Relaxed structures: Fm-3m Th(100) on P63/mmc Na3As(0001)

5 cells of Th(100) on 3 of Na3As(0001), with [001] along [11-20]; the film is strained by +3.7% and −0.2% in the plane and −1.4% along its normal. The learned potential PET-MAD placed the film on the substrate, for up to three pairs of terminations. DFT then relaxed up to 6 Å on each side of the interface, with the rest of the substrate held and the rest of the film rigid, and the same atoms of each slab alone.

The interface (As15Na45Th25), relaxed in r2SCAN+rVV10:
85
Lattice="5.0107 0 0 -2.5054 13.0182 0 0 0 46.08" pbc="T T F"
Na 0.002 2.894 6.84
Na 2.507 7.234 6.84
Na 0.002 11.573 6.84
As 2.506 1.444 8.269
Na 2.507 4.338 8.35
As 0 5.784 8.269
Na 0.001 8.677 8.35
As 2.506 10.123 8.269
Na -2.504 13.017 8.35
Na -0.006 2.888 9.837
Na 2.5 7.228 9.837
Na -0.006 11.567 9.837
Na 2.493 1.445 11.255
Na -0.012 5.784 11.255
Na 2.493 10.124 11.255
Na 0 0 12.774
As 0 2.893 12.774
Na 2.505 4.339 12.774
As 2.505 7.232 12.774
Na 0 8.679 12.774
As 0 11.572 12.774
Na 2.505 1.446 14.284
Na 0 5.786 14.284
Na 2.505 10.125 14.284
Na 0 2.893 15.728
Na 2.505 7.232 15.728
Na 0 11.572 15.728
Na 0 0 17.238
As 2.505 1.446 17.238
Na 2.505 4.339 17.238
As 0 5.786 17.238
Na 0 8.679 17.238
As 2.505 10.125 17.238
Na 0 2.893 18.748
Na 2.505 7.232 18.748
Na 0 11.572 18.748
Na 2.505 1.446 20.192
Na 0 5.786 20.192
Na 2.505 10.125 20.192
Na 0 0 21.702
As 0 2.893 21.702
Na 2.505 4.339 21.702
As 2.505 7.232 21.702
Na 0 8.679 21.702
As 0 11.572 21.702
Na 2.504 1.409 23.172
Na 2.504 10.156 23.225
Na 0.003 5.824 23.295
Na -0.002 2.777 24.562
Na -0.001 11.444 24.6
Na 2.513 7.448 24.698
Na 2.501 4.36 25.979
As 2.505 1.53 26.088
Na 0.001 0.056 26.268
As -0.004 5.842 26.324
As 2.506 10.13 26.36
Na 0 8.723 26.797
Na -0.008 3.064 27.436
Na 0.004 11.867 27.352
Na 2.502 6.818 27.559
Th 2.502 9.617 29.545
Th -0.001 6.038 29.741
Th 2.493 3.533 30.079
Th -0.009 0.877 30.186
Th -0.015 11.63 30.443
Th 2.492 6.375 32.268
Th -0.007 8.774 32.28
Th -0.011 3.713 32.467
Th 2.494 1.139 32.585
Th 2.496 11.429 32.603
Th -0.011 1.063 34.928
Th 2.494 3.667 34.928
Th -0.011 6.271 34.928
Th 2.494 8.874 34.928
Th -0.011 11.478 34.928
Th 2.494 1.068 37.193
Th -0.011 3.671 37.193
Th 2.494 6.275 37.193
Th -0.011 8.879 37.193
Th 2.494 11.482 37.193
Th -0.015 1.073 39.443
Th 2.49 3.676 39.443
Th -0.015 6.28 39.443
Th 2.49 8.883 39.443
Th -0.015 11.487 39.443

The strained slab of Fm-3m Th(100) alone (Th25), relaxed in r2SCAN+rVV10:
25
Lattice="5.0107 0 0 -2.5054 13.0182 0 0 0 22.4" pbc="T T F"
Th 2.495 8.919 6.347
Th -0.01 1.109 6.362
Th 2.496 3.71 6.359
Th -0.01 6.313 6.351
Th -0.01 11.524 6.355
Th 2.496 1.102 8.749
Th -0.009 3.722 8.748
Th 2.496 6.324 8.746
Th -0.009 8.916 8.744
Th 2.496 11.512 8.747
Th -0.009 1.105 11.215
Th 2.496 3.709 11.215
Th -0.009 6.312 11.215
Th 2.496 8.916 11.215
Th -0.009 11.52 11.215
Th 2.496 1.11 13.48
Th -0.009 3.713 13.48
Th 2.496 6.317 13.48
Th -0.009 8.921 13.48
Th 2.496 11.524 13.48
Th -0.013 1.114 15.73
Th 2.492 3.718 15.73
Th -0.013 6.322 15.73
Th 2.492 8.925 15.73
Th -0.013 11.529 15.73
